Relaxed point defects in SSe2Mg3 (Immm)

Each is one defect in a periodic cell, named by the atoms that it adds and removes. Nearby atoms may have rearranged, and its site needn't be the most stable one. Unless it was free, the lattice is the bulk crystal's, which may come from another functional.

S in place of one Mg atom (Mg26S10Se18, charge -1, atomic moments summing to 0.6 μB), relaxed in r2SCAN+rVV10:
54
Lattice="-11.3748 0 0 -5.6874 -5.6976 -8.06 -5.6874 -5.6976 8.06" pbc="T T T"
S -9.434 -5.7 -8.046
Se -11.386 -7.591 -5.355
Mg -13.305 -5.665 -5.391
Mg -9.455 -5.687 -5.371
Mg -5.667 -5.646 -5.383
Se -15.128 -3.833 -5.379
Se -7.621 -3.806 -5.351
Mg -15.161 -7.574 -2.734
Mg -11.311 -7.554 -2.653
Mg -7.554 -7.528 -2.715
S -17.032 -5.766 -2.698
S -13.248 -5.727 -2.749
S -9.445 -5.724 -2.699
Mg -15.113 -3.949 -2.748
Mg -11.306 -3.915 -2.72
Mg -7.516 -3.925 -2.692
Se -13.197 -1.939 -2.695
Se -9.45 -1.936 -2.713
Se -5.504 -2.076 -2.486
Mg -13.198 -5.775 -0.263
Se -15.178 -7.656 -0.067
Se -11.351 -7.618 -0.077
Se -11.331 -3.789 -0.051
Mg -17.017 -9.618 -0.012
Mg -13.211 -9.57 0.032
Mg -20.891 -9.549 0.043
Se -18.93 -7.647 -0.034
Mg -17.047 -5.719 -0.014
Se -15.148 -3.811 -0.025
Se -7.575 -3.827 -0.008
Mg -9.476 -1.842 -0.015
Mg -1.874 -1.816 -0.014
S -7.561 -0.027 0.034
Mg -9.48 -5.754 0.082
Mg -5.644 -1.83 0.06
S -13.541 -5.456 2.129
Mg -15.196 -7.527 2.635
Mg -11.303 -3.959 2.631
Se -17.053 -9.489 2.673
Mg -7.657 -7.516 2.673
S -17.069 -5.725 2.67
S -9.348 -5.62 2.682
Mg -7.576 -3.902 2.687
Mg -3.914 -3.805 2.693
Se -13.241 -1.891 2.666
Se -9.48 -1.912 2.661
S -12.363 -6.634 3.482
Mg -9.434 -5.766 5.298
Se -15.099 -3.865 5.34
Se -11.354 -3.862 5.334
Mg -17.039 -5.725 5.356
Se -7.55 -3.819 5.385
Mg -13.238 -5.771 5.6
S -17.027 -5.707 8.043

Se in place of one Mg atom (Mg26S9Se19, charge +2), loosely relaxed in r2SCAN+rVV10:
54
Lattice="-11.3748 0 0 -5.6874 -5.6976 -8.06 -5.6874 -5.6976 8.06" pbc="T T T"
Mg -9.472 -5.7 -5.506
Mg -17.036 -5.702 -5.363
Mg -13.284 -5.7 -5.374
Se -17.049 -9.496 -2.682
Se -13.28 -9.499 -2.672
Se -9.477 -9.468 -2.672
Mg -15.166 -7.489 -2.71
Mg -11.411 -7.523 -2.725
Mg -7.544 -7.527 -2.718
S -13.268 -5.697 -2.695
S -5.694 -5.695 -2.682
Mg -15.165 -3.902 -2.699
Mg -11.41 -3.864 -2.729
Mg -7.546 -3.862 -2.722
Se -9.475 -1.916 -2.69
S -9.489 -5.684 -2.563
Mg -13.319 -9.652 -0.004
Mg -20.851 -9.638 0.002
Mg -17.012 -9.647 -0.013
Se -15.162 -7.635 -0.013
Se -11.351 -7.562 -0.011
Se -7.602 -7.562 0.004
Mg -17.006 -5.701 0.002
Mg -13.323 -5.699 -0.015
Se -9.478 -5.708 -0.009
Se -11.344 -3.836 -0.015
Se -7.607 -3.836 -0.001
Se -3.79 -3.763 0
Mg -9.475 -1.752 -0.012
Mg -5.635 -1.743 -0.012
Mg -1.942 -1.744 -0.003
S -9.462 -5.707 2.566
Se -17.044 -9.506 2.66
Se -13.272 -9.507 2.67
Se -9.474 -9.478 2.678
Mg -15.156 -7.494 2.685
Mg -11.398 -7.528 2.706
Mg -7.545 -7.526 2.713
S -17.055 -5.7 2.682
S -13.257 -5.7 2.67
Mg -15.157 -3.906 2.699
Mg -11.401 -3.872 2.712
Mg -7.539 -3.878 2.717
Se -9.472 -1.93 2.662
Se -5.671 -1.894 2.662
Se -1.898 -1.895 2.672
Se -11.362 -7.587 5.374
Se -7.594 -7.585 5.384
Mg -17.043 -5.693 5.361
Mg -13.282 -5.691 5.35
Mg -9.478 -5.693 5.471
S -13.246 -5.695 8.049
S -9.477 -5.695 8.047
S -5.706 -5.695 8.057

Se in place of one Mg atom (Mg26S9Se19, charge -2), loosely relaxed in r2SCAN+rVV10:
54
Lattice="-11.3748 0 0 -5.6874 -5.6976 -8.06 -5.6874 -5.6976 8.06" pbc="T T T"
S -13.253 -5.716 -8.021
Se -11.402 -7.581 -5.36
Mg -17.05 -5.688 -5.384
Mg -9.458 -5.738 -5.383
Mg -13.315 -5.648 -5.39
Se -7.66 -3.973 -5.385
Se -15.136 -3.827 -5.382
S -13.252 -5.723 -2.755
Mg -15.118 -3.947 -2.765
Se -17.009 -9.497 -2.659
Mg -15.164 -7.577 -2.724
Mg -7.539 -7.52 -2.718
S -17.03 -5.759 -2.691
S -9.45 -5.741 -2.677
Mg -11.289 -3.902 -2.713
Mg -7.514 -3.91 -2.737
Se -13.201 -1.942 -2.687
Se -9.46 -1.95 -2.679
Mg -11.32 -7.542 -2.63
Se -5.501 -2.079 -2.509
Mg -13.217 -5.761 -0.281
Se -15.168 -7.657 -0.063
Se -11.369 -7.612 -0.053
Se -3.826 -3.763 -0.087
Mg -16.991 -9.6 0.01
Mg -13.224 -9.588 0.044
Mg -9.539 -9.541 0.049
Se -18.936 -7.643 -0.033
Mg -17.034 -5.724 0.009
Se -11.332 -3.801 -0.041
Se -7.57 -3.828 -0.025
Mg -9.483 -1.867 0.002
Mg -5.665 -1.811 0.034
Mg -1.879 -1.833 -0.002
S -11.335 -0.027 -0.032
S -3.761 -0.025 -0.013
Mg -9.48 -5.749 0.101
S -13.667 -5.351 2.016
Se -17.04 -9.477 2.679
Mg -14.95 -7.464 2.664
Mg -7.606 -7.514 2.678
S -17.05 -5.721 2.678
S -9.253 -5.607 2.673
Mg -11.408 -4.158 2.691
Mg -7.539 -3.902 2.679
Mg -3.941 -3.775 2.679
Se -13.231 -1.946 2.673
Se -9.479 -1.926 2.667
Se -12.337 -6.579 3.506
Mg -9.452 -5.756 5.256
Mg -17.038 -5.743 5.333
Se -15.124 -3.838 5.348
Se -7.536 -3.816 5.397
Mg -13.272 -5.682 5.621

Se in place of one Mg atom (Mg26S9Se19, charge -4), relaxed in r2SCAN+rVV10:
54
Lattice="-11.3748 0 0 -5.6874 -5.6976 -8.06 -5.6874 -5.6976 8.06" pbc="T T T"
S -13.283 -5.682 -7.93
S -9.461 -5.684 -7.913
Mg -9.387 -5.662 -5.355
Mg -5.684 -5.657 -5.372
Mg -13.366 -5.638 -5.358
Se -11.396 -7.492 -5.252
Se -7.635 -3.86 -5.35
Se -15.121 -3.827 -5.334
Mg -15.158 -7.572 -2.732
Mg -7.564 -7.574 -2.735
S -17.062 -5.774 -2.688
S -13.285 -5.698 -2.665
S -9.466 -5.707 -2.672
Mg -11.371 -3.916 -2.697
Mg -7.501 -3.851 -2.709
Mg -3.857 -3.862 -2.696
Mg -11.377 -7.574 -2.601
Se -5.676 -2.055 -2.129
Mg -17.051 -9.681 -0.056
Se -18.91 -7.656 -0.057
Se -15.208 -7.662 -0.052
Se -11.371 -7.614 -0.106
Se -15.145 -3.826 -0.057
Mg -20.876 -9.571 0.048
Mg -13.241 -9.58 0.043
Mg -13.271 -5.735 0.048
Mg -9.476 -5.745 0.045
Mg -5.682 -5.681 0.021
Se -11.366 -3.77 -0.016
Se -7.61 -3.832 -0.043
Mg -9.418 -1.807 0.005
Mg -1.948 -1.809 0.009
S -11.362 -0.02 -0.007
Mg -5.671 -1.733 0.25
S -13.811 -5.356 2.458
S -8.963 -5.44 2.489
Mg -15.086 -7.466 2.644
Mg -7.587 -7.493 2.649
Mg -11.394 -4.433 2.606
Se -17.055 -9.46 2.706
S -17.063 -5.725 2.682
Mg -7.425 -3.739 2.7
Mg -3.988 -3.694 2.694
Se -13.238 -1.909 2.682
Se -9.498 -1.911 2.677
Se -11.471 -6.912 3.084
Mg -13.049 -5.961 4.822
Mg -9.772 -6.049 4.762
Mg -5.68 -5.684 5.326
Se -11.338 -3.864 5.321
Se -15.145 -7.588 5.363
Se -7.581 -7.577 5.38
Se -15.114 -3.847 5.398
Se -7.589 -3.829 5.399

Se in place of one Mg atom (Mg26S9Se19, charge -1, atomic moments summing to 0.6 μB), relaxed in r2SCAN+rVV10:
54
Lattice="-11.3748 0 0 -5.6874 -5.6976 -8.06 -5.6874 -5.6976 8.06" pbc="T T T"
S -9.441 -5.692 -8.05
Se -18.933 -7.577 -5.397
Mg -13.304 -5.661 -5.395
Mg -9.471 -5.69 -5.368
Mg -5.67 -5.645 -5.386
Se -15.127 -3.831 -5.381
Se -7.64 -3.828 -5.351
Se -11.387 -7.589 -5.348
Mg -15.067 -4 -2.76
Mg -15.17 -7.586 -2.739
Mg -7.555 -7.529 -2.717
S -17.036 -5.779 -2.702
S -13.236 -5.736 -2.748
S -9.451 -5.726 -2.693
Mg -11.297 -3.904 -2.727
Mg -7.53 -3.95 -2.682
Se -13.187 -1.933 -2.705
Se -9.442 -1.933 -2.717
Mg -11.316 -7.551 -2.641
Se -5.428 -2.159 -2.438
Mg -13.214 -5.761 -0.247
Se -15.186 -7.653 -0.082
Se -11.358 -7.615 -0.07
Se -11.335 -3.779 -0.067
Mg -17.019 -9.605 -0.016
Mg -13.216 -9.564 0.032
Mg -9.526 -9.54 0.044
Se -18.94 -7.644 -0.037
Mg -17.051 -5.714 -0.016
Se -7.586 -3.824 -0.005
Se -3.794 -3.79 -0.041
Mg -9.485 -1.842 -0.021
Mg -1.881 -1.814 -0.02
S -7.558 -0.029 0.024
Mg -9.491 -5.749 0.086
Mg -5.661 -1.816 0.09
S -13.536 -5.45 2.124
Mg -15.179 -7.479 2.614
Mg -11.353 -3.947 2.61
Se -17.053 -9.479 2.669
Mg -7.658 -7.505 2.668
S -5.703 -5.714 2.664
S -9.346 -5.599 2.685
Mg -7.575 -3.889 2.689
Mg -3.897 -3.813 2.67
Se -9.488 -1.911 2.656
Se -12.212 -6.789 3.555
Mg -9.42 -5.756 5.312
Mg -17.039 -5.726 5.349
Se -11.359 -3.869 5.329
Se -15.117 -3.846 5.337
Se -7.551 -3.816 5.387
Mg -13.288 -5.718 5.603
S -17.029 -5.701 8.038

Mg in place of one S atom (Mg28S8Se18, charge +2), loosely relaxed in r2SCAN+rVV10:
54
Lattice="-11.3748 0 0 -5.6874 -5.6976 -8.06 -5.6874 -5.6976 8.06" pbc="T T T"
S -13.266 -5.698 -8.034
S -9.432 -5.694 -8.029
Se -15.161 -7.599 -5.368
Se -15.159 -3.803 -5.356
Se -7.572 -3.801 -5.368
Mg -13.242 -5.702 -5.338
Mg -9.491 -5.699 -5.339
Mg -17.052 -5.702 -5.214
Se -17.055 -9.482 -2.668
Mg -15.16 -7.498 -2.696
Mg -11.371 -7.492 -2.678
Mg -7.603 -7.512 -2.7
S -13.27 -5.697 -2.665
S -9.489 -5.701 -2.672
S -5.706 -5.695 -2.694
Mg -15.157 -3.896 -2.691
Mg -11.367 -3.9 -2.667
Mg -7.608 -3.878 -2.697
Se -5.674 -1.913 -2.677
Mg -5.747 -5.687 -0.117
Mg -17.074 -9.599 0.016
Se -11.393 -7.674 0.015
Se -7.579 -7.575 -0.03
Se -15.248 -7.531 -0.021
Mg -13.254 -5.698 0.007
Mg -9.516 -5.7 0.007
Se -7.585 -3.814 -0.024
Se -3.862 -3.85 -0.02
Se -11.388 -3.742 0.026
Mg -9.299 -1.928 0.047
Mg -5.699 -1.798 0.009
Mg -20.65 -9.461 0.06
Mg -13.559 -9.334 0.09
Mg -2.154 -2.047 0.077
S -17.067 -5.704 2.47
Se -17.057 -9.465 2.708
Mg -15.133 -7.522 2.676
Mg -11.369 -7.497 2.703
Mg -7.606 -7.52 2.667
S -13.278 -5.701 2.686
S -9.466 -5.702 2.691
Mg -15.137 -3.881 2.672
Mg -11.367 -3.907 2.711
Mg -7.606 -3.881 2.667
Se -13.262 -1.901 2.683
Se -5.682 -1.935 2.695
Mg -17.01 -5.708 4.79
Se -15.208 -7.543 5.407
Mg -13.247 -5.701 5.375
Mg -9.491 -5.698 5.376
Se -15.216 -3.861 5.421
Se -18.874 -7.52 5.454
Se -7.512 -3.865 5.457
Mg -5.88 -5.652 7.555

Mg in place of one S atom (Mg28S8Se18, charge +4), loosely relaxed in r2SCAN+rVV10:
54
Lattice="-11.3748 0 0 -5.6874 -5.6976 -8.06 -5.6874 -5.6976 8.06" pbc="T T T"
Se -15.311 -7.425 -5.546
Se -7.478 -4.064 -5.509
Mg -9.566 -5.796 -5.4
Mg -13.223 -5.706 -5.368
Mg -17.328 -6.127 -4.754
Mg -11.394 -7.527 -2.784
Se -17.075 -9.454 -2.707
Mg -15.148 -7.504 -2.69
S -13.272 -5.736 -2.674
S -9.483 -5.747 -2.697
Mg -15.15 -3.912 -2.669
Mg -11.388 -3.932 -2.721
Se -5.693 -1.956 -2.732
Se -9.5 -1.921 -2.707
Mg -7.664 -7.551 -2.644
Mg -7.603 -3.905 -2.635
S -5.699 -5.677 -2.514
Mg -20.245 -9.379 -0.296
Mg -13.704 -9.43 -0.193
Se -11.323 -7.895 -0.056
Mg -9.269 -2.019 -0.091
S -3.764 -0.044 -0.055
Mg -17.012 -9.608 -0.011
Se -15.21 -7.527 0.012
Se -7.477 -7.465 0.008
Mg -13.3 -5.673 -0.03
Mg -9.451 -5.665 -0.029
Mg -5.668 -5.645 0.029
Se -11.384 -3.795 -0.026
Se -7.542 -3.81 0.005
Se -3.849 -3.836 -0.015
Mg -2.115 -2.039 -0.034
Mg -5.681 -1.823 -0.049
Mg -11.132 -10.001 1.23
S -13.273 -5.796 2.616
S -9.476 -5.651 2.631
S -5.704 -5.694 2.604
Mg -15.204 -3.962 2.647
Mg -7.625 -3.876 2.646
Se -13.389 -2.049 2.644
Se -5.751 -1.949 2.635
Se -16.995 -9.497 2.661
Se -20.708 -9.413 2.711
Mg -15.225 -7.472 2.665
Mg -7.544 -7.466 2.683
Mg -11.317 -7.365 2.737
Mg -11.397 -3.931 2.658
Mg -17.092 -5.729 5.04
Mg -13.233 -5.746 5.282
Mg -9.516 -5.725 5.313
Se -15.21 -3.898 5.342
Se -7.604 -3.817 5.319
Se -18.911 -7.565 5.412
S -13.276 -5.712 8.007

Mg in place of one S atom (Mg28S8Se18, charge -2), relaxed in r2SCAN+rVV10:
54
Lattice="-11.3748 0 0 -5.6874 -5.6976 -8.06 -5.6874 -5.6976 8.06" pbc="T T T"
S -9.642 -5.704 -8.037
Mg -5.743 -5.56 -5.482
Mg -13.272 -5.692 -5.379
Mg -9.496 -5.702 -5.357
Se -11.383 -3.793 -5.365
Se -7.666 -3.728 -5.259
Se -3.742 -3.743 -5.293
Se -13.385 -2.02 -2.767
Se -9.404 -1.993 -2.785
Mg -15.153 -7.526 -2.736
Mg -7.636 -7.539 -2.727
S -17.074 -5.714 -2.714
S -13.27 -5.733 -2.674
S -9.511 -5.713 -2.683
Mg -15.185 -3.93 -2.696
Mg -11.391 -3.869 -2.666
Mg -7.596 -3.917 -2.668
Se -13.292 -9.511 -2.649
Mg -11.373 -7.561 -2.634
Mg -11.346 -11.244 -0.201
Mg -9.332 -1.66 -0.116
Mg -1.976 -1.679 -0.081
Mg -17.049 -9.571 -0.014
Se -15.182 -7.581 -0.013
Se -11.366 -7.599 0.014
Se -7.564 -7.574 -0.019
Mg -13.206 -5.695 -0.012
Mg -9.553 -5.683 0.002
Mg -5.694 -5.68 -0.043
Se -15.172 -3.811 0.014
Se -11.402 -3.759 -0.011
Se -7.601 -3.799 0.013
Mg -5.664 -1.842 0.011
S -7.369 -0.018 -0.004
Mg -20.618 -9.661 0.106
Mg -13.475 -9.654 0.169
S -5.711 -5.707 2.647
Mg -11.399 -3.857 2.647
Se -9.499 -1.874 2.646
Mg -15.155 -7.495 2.672
Mg -11.38 -7.531 2.667
Mg -7.633 -7.514 2.681
S -13.263 -5.692 2.68
S -9.49 -5.675 2.673
Mg -15.142 -3.868 2.71
Mg -7.629 -3.867 2.723
Se -5.707 -1.926 2.723
Se -1.927 -1.901 2.679
Mg -17.077 -5.901 5.182
Se -11.381 -3.785 5.338
Se -11.389 -7.592 5.356
Mg -13.29 -5.702 5.374
Mg -9.483 -5.717 5.397
Se -15.166 -3.808 5.358

Mg in place of one S atom (Mg28S8Se18, charge +3, atomic moments summing to 0.3 μB), loosely relaxed in r2SCAN+rVV10:
54
Lattice="-11.3748 0 0 -5.6874 -5.6976 -8.06 -5.6874 -5.6976 8.06" pbc="T T T"
Se -15.201 -3.917 -5.529
Se -7.517 -3.949 -5.547
Mg -13.222 -5.763 -5.378
Mg -9.521 -5.765 -5.386
Mg -17.071 -5.945 -4.861
Se -5.691 -1.988 -2.759
Se -17.068 -9.483 -2.683
Mg -15.147 -7.517 -2.682
Mg -11.377 -7.517 -2.746
Mg -7.613 -7.521 -2.688
S -13.283 -5.712 -2.697
S -9.47 -5.718 -2.706
Mg -15.145 -3.902 -2.659
Mg -11.379 -3.924 -2.708
Mg -7.613 -3.903 -2.656
Se -13.262 -1.91 -2.699
Se -9.497 -1.913 -2.697
S -5.696 -5.677 -2.538
Mg -20.267 -9.426 -0.186
Mg -13.83 -9.422 -0.18
S -7.551 -0.058 -0.054
Mg -17.053 -9.614 -0.008
Se -11.37 -7.729 -0.049
Se -15.26 -7.482 0.017
Se -7.486 -7.476 0.004
Mg -13.269 -5.688 -0.019
Mg -9.481 -5.686 -0.022
Se -11.375 -3.764 -0.013
Se -7.574 -3.798 0.009
Se -3.803 -3.799 0.012
Mg -9.342 -1.939 -0.022
Mg -5.685 -1.852 -0.042
Mg -2.034 -1.942 -0.025
S -3.818 -0.055 -0.047
Mg -5.685 -5.59 0.057
Mg -11.355 -10.187 0.795
S -9.479 -5.737 2.649
Se -17.059 -9.501 2.66
Mg -15.206 -7.484 2.683
Mg -11.376 -7.461 2.676
Mg -7.56 -7.494 2.677
S -13.276 -5.745 2.653
S -5.688 -5.675 2.652
Mg -15.141 -3.911 2.682
Mg -11.376 -3.943 2.68
Mg -7.61 -3.908 2.678
Se -5.685 -1.958 2.665
Se -13.258 -1.934 2.653
Se -9.494 -1.922 2.655
Mg -17.071 -5.727 5.13
Mg -13.234 -5.749 5.303
Mg -9.523 -5.743 5.303
Se -15.18 -3.856 5.393
Se -7.584 -3.841 5.381

Mg in place of one S atom (Mg28S8Se18, charge +1, atomic moments summing to 0.3 μB), loosely relaxed in r2SCAN+rVV10:
54
Lattice="-11.3748 0 0 -5.6874 -5.6976 -8.06 -5.6874 -5.6976 8.06" pbc="T T T"
S -9.579 -5.711 -8.024
Se -7.601 -7.593 -5.37
Mg -13.253 -5.702 -5.365
Se -15.17 -3.811 -5.389
Mg -9.519 -5.7 -5.335
Se -7.609 -3.796 -5.338
Mg -5.727 -5.691 -5.221
Se -17.039 -9.474 -2.692
Mg -15.142 -7.508 -2.709
Mg -11.368 -7.516 -2.675
Mg -7.597 -7.508 -2.703
S -13.269 -5.703 -2.675
S -9.5 -5.705 -2.666
S -5.702 -5.694 -2.684
Mg -15.141 -3.89 -2.704
Mg -11.364 -3.885 -2.672
Mg -7.605 -3.885 -2.692
Se -5.664 -1.921 -2.695
Mg -5.723 -5.681 -0.07
Mg -17.087 -9.595 0.002
Mg -20.619 -9.5 -0.014
Se -11.376 -7.692 0.006
Se -15.215 -7.562 -0.02
Se -7.568 -7.569 -0.018
Mg -13.239 -5.704 -0.009
Mg -9.53 -5.698 0.009
Se -7.597 -3.796 -0.01
Se -3.84 -3.834 -0.015
Se -11.396 -3.73 0.012
Mg -9.319 -1.848 -0.039
Mg -5.72 -1.807 0.004
Mg -13.579 -9.476 0.113
Mg -2.172 -1.925 0.072
S -17.055 -5.703 2.558
Se -17.082 -9.467 2.703
Mg -15.134 -7.522 2.669
Mg -11.38 -7.513 2.687
Mg -7.61 -7.508 2.689
S -13.26 -5.698 2.659
S -9.474 -5.701 2.682
Mg -15.138 -3.879 2.67
Mg -11.375 -3.89 2.689
Mg -7.612 -3.888 2.696
Se -9.489 -1.885 2.667
Se -5.706 -1.938 2.701
Mg -16.949 -5.725 4.95
Se -15.138 -7.604 5.332
Se -18.901 -7.542 5.436
Mg -13.233 -5.705 5.352
Mg -9.492 -5.701 5.386
Se -7.515 -3.875 5.446
Se -15.138 -3.81 5.358
Mg -5.822 -5.609 7.784
S -13.226 -5.692 8.049

Mg in place of one S atom (Mg28S8Se18, charge -1, atomic moments summing to 0.3 μB), loosely relaxed in r2SCAN+rVV10:
54
Lattice="-11.3748 0 0 -5.6874 -5.6976 -8.06 -5.6874 -5.6976 8.06" pbc="T T T"
Mg -13.286 -5.699 -5.393
Mg -9.512 -5.707 -5.352
Mg -5.767 -5.635 -5.351
Se -7.655 -3.755 -5.288
Se -9.422 -1.961 -2.772
Mg -11.373 -7.559 -2.651
Mg -15.138 -7.525 -2.739
Mg -7.605 -7.522 -2.722
S -13.267 -5.729 -2.694
S -9.508 -5.719 -2.674
S -5.7 -5.693 -2.71
Mg -15.14 -3.9 -2.711
Mg -11.379 -3.883 -2.68
Mg -7.604 -3.903 -2.678
Se -13.31 -1.954 -2.723
Se -5.677 -1.913 -2.698
Mg -11.387 -11.251 -0.139
Mg -9.386 -1.757 -0.111
Mg -20.638 -9.554 0.013
Mg -17.066 -9.599 -0.016
Se -15.179 -7.59 -0.02
Se -11.367 -7.613 0.013
Se -7.559 -7.568 -0.015
Mg -13.218 -5.701 -0.023
Mg -9.545 -5.692 0.01
Mg -5.693 -5.674 -0.035
Se -11.397 -3.78 -0.014
Se -7.602 -3.783 0.003
Se -3.808 -3.804 -0.005
Mg -5.703 -1.811 0.007
Mg -2.011 -1.781 0.003
S -3.923 -0.027 0.027
Mg -13.501 -9.596 0.146
Se -17.088 -9.487 2.685
Se -9.459 -9.468 2.714
Mg -15.156 -7.502 2.67
Mg -11.385 -7.528 2.674
Mg -7.63 -7.51 2.697
S -17.06 -5.702 2.652
S -13.259 -5.691 2.664
S -9.49 -5.682 2.685
Mg -15.147 -3.871 2.694
Mg -11.388 -3.863 2.654
Mg -7.632 -3.874 2.723
Se -9.5 -1.881 2.659
Se -5.721 -1.93 2.71
Se -1.945 -1.914 2.694
Mg -16.999 -5.81 5.17
Se -15.115 -3.788 5.345
Se -11.352 -3.78 5.348
Mg -13.259 -5.706 5.356
Mg -9.476 -5.715 5.396
Se -7.576 -3.84 5.404
S -13.161 -5.688 8.036

Mg in place of one Se atom (Mg28S9Se17, charge +2), loosely relaxed in r2SCAN+rVV10:
54
Lattice="-11.3748 0 0 -5.6874 -5.6976 -8.06 -5.6874 -5.6976 8.06" pbc="T T T"
Se -15.158 -7.565 -5.396
Se -7.582 -7.556 -5.392
Mg -13.249 -5.695 -5.36
Mg -9.497 -5.697 -5.354
Mg -5.684 -5.657 -5.361
Mg -11.368 -7.37 -2.894
Se -17.058 -9.474 -2.669
Mg -15.182 -7.46 -2.703
Mg -7.564 -7.458 -2.701
S -13.255 -5.662 -2.693
S -9.49 -5.656 -2.699
S -5.685 -5.667 -2.713
Mg -15.161 -3.867 -2.694
Mg -7.587 -3.867 -2.695
Mg -11.373 -3.827 -2.699
Se -5.69 -1.931 -2.674
Se -13.236 -9.4 -2.567
Se -9.503 -9.391 -2.573
S -11.373 -11.147 -0.002
Mg -20.412 -9.825 0.004
Mg -13.72 -9.846 0.01
Mg -17.063 -9.61 -0.002
Mg -11.399 -8.345 -0.031
Se -15.131 -7.597 -0.002
Se -7.604 -7.596 -0.002
Mg -17.059 -5.699 0
Mg -9.484 -5.662 0.003
Mg -13.268 -5.649 -0.006
Se -15.164 -3.834 0.002
Se -11.374 -3.772 0
Se -7.585 -3.836 -0.001
Mg -5.692 -1.97 -0.013
Mg -1.929 -1.856 -0.002
Mg -9.443 -1.848 -0.009
S -3.918 -0.153 -0.005
S -7.463 -0.147 -0.023
Se -13.237 -9.392 2.579
Se -9.496 -9.41 2.597
Se -5.685 -1.939 2.644
Se -17.056 -9.484 2.67
Mg -15.179 -7.455 2.693
Mg -7.558 -7.462 2.698
S -13.251 -5.654 2.693
S -9.487 -5.666 2.692
S -5.686 -5.662 2.712
Mg -15.152 -3.873 2.7
Mg -7.587 -3.872 2.696
Mg -11.371 -3.831 2.699
Mg -11.368 -7.381 2.862
Mg -13.25 -5.687 5.347
Se -15.162 -7.555 5.377
Se -7.587 -7.56 5.386
Mg -9.5 -5.696 5.352
Mg -5.682 -5.653 5.363

Mg in place of one Se atom (Mg28S9Se17, charge +4), relaxed in r2SCAN+rVV10:
54
Lattice="-11.3748 0 0 -5.6874 -5.6976 -8.06 -5.6874 -5.6976 8.06" pbc="T T T"
Mg -17.033 -5.774 -5.435
Mg -9.503 -5.739 -5.379
Se -7.625 -7.606 -5.332
Mg -13.252 -5.699 -5.339
Mg -11.373 -7.312 -2.899
S -5.702 -5.596 -2.804
Mg -15.217 -7.408 -2.701
Mg -7.548 -7.419 -2.685
S -13.269 -5.652 -2.684
S -9.447 -5.639 -2.716
Mg -15.168 -3.852 -2.743
Mg -7.562 -3.854 -2.652
Mg -11.365 -3.832 -2.701
Se -5.688 -1.937 -2.691
Se -17.073 -9.459 -2.63
Se -13.179 -9.348 -2.32
Se -9.7 -9.291 -2.191
Mg -11.492 -9.487 -0.203
Mg -5.708 -5.514 -0.054
Mg -17.123 -9.65 -0.004
Mg -14.223 -9.497 -0.018
Se -7.499 -7.393 0.03
Se -15.301 -7.322 0.02
Mg -13.429 -5.504 -0.001
Mg -9.315 -5.527 0.002
Se -11.362 -4.001 -0.001
Se -7.551 -3.719 0.017
Se -3.824 -3.707 -0.029
Mg -9.411 -1.889 -0.001
Mg -5.692 -1.861 -0.005
Mg -1.934 -1.863 -0.001
S -11.329 -0.405 -0.029
S -7.475 -0.132 -0.038
S -3.915 -0.138 -0.007
Mg -20.066 -9.563 0.115
Se -12.985 -9.312 2.146
Se -9.523 -9.413 2.477
Se -17.006 -9.479 2.631
Mg -15.173 -3.85 2.616
Mg -15.183 -7.401 2.69
Mg -7.518 -7.428 2.723
S -9.462 -5.65 2.71
S -13.28 -5.623 2.718
Mg -7.562 -3.865 2.701
Mg -11.364 -3.833 2.702
Se -9.421 -1.931 2.73
Se -5.687 -1.937 2.674
S -5.675 -5.578 2.832
Mg -11.346 -7.335 2.879
Se -15.09 -7.632 5.303
Se -7.611 -7.615 5.343
Mg -17.042 -5.811 5.389
Mg -13.228 -5.728 5.374
Mg -9.498 -5.723 5.37

Mg in place of one Se atom (Mg28S9Se17, charge -2), loosely relaxed in r2SCAN+rVV10:
54
Lattice="-11.3748 0 0 -5.6874 -5.6976 -8.06 -5.6874 -5.6976 8.06" pbc="T T T"
Se -11.371 -7.583 -5.365
Se -7.585 -7.592 -5.369
Mg -5.704 -5.683 -5.399
Mg -9.463 -5.644 -5.393
Se -15.157 -7.581 -5.35
Mg -13.291 -5.661 -5.328
Se -7.608 -3.806 -5.324
S -9.369 -5.569 -2.828
Se -17.044 -9.453 -2.668
Se -13.253 -9.481 -2.674
Mg -7.611 -7.484 -2.68
Mg -11.179 -7.382 -2.701
S -17.035 -5.708 -2.677
S -13.266 -5.651 -2.673
Mg -15.148 -3.903 -2.713
Mg -11.361 -3.874 -2.679
Mg -7.531 -3.868 -2.714
Mg -15.099 -7.49 -2.643
Mg -9.621 -5.691 -0.169
Mg -20.903 -9.822 -0.077
Mg -17.074 -9.549 0.005
Mg -11.34 -7.805 -0.049
Se -15.157 -7.625 0.018
Se -7.635 -7.613 -0.016
Mg -17.076 -5.769 -0.002
Se -15.159 -3.836 0.013
Se -7.586 -3.816 -0.006
Se -11.392 -3.714 0.008
Mg -9.472 -1.887 0.01
Mg -1.921 -1.869 -0.019
Mg -5.678 -1.838 -0.01
S -11.38 -0.229 -0.008
S -7.577 -0.03 -0.014
S -3.791 -0.023 -0.002
Mg -13.211 -9.757 0.059
Mg -13.122 -5.722 0.187
Mg -7.651 -7.467 2.643
Mg -11.525 -7.367 2.636
Se -17.091 -9.465 2.68
Se -9.514 -9.474 2.658
Mg -15.141 -7.492 2.686
S -5.705 -5.71 2.691
S -9.473 -5.629 2.702
Mg -15.199 -3.883 2.711
Mg -11.381 -3.875 2.69
Mg -7.596 -3.895 2.72
S -13.354 -5.591 2.819
Se -11.362 -7.582 5.343
Se -7.593 -7.594 5.333
Mg -9.447 -5.648 5.317
Se -15.124 -3.819 5.323
Se -15.166 -7.592 5.365
Mg -13.273 -5.666 5.375
Mg -5.681 -5.672 5.397
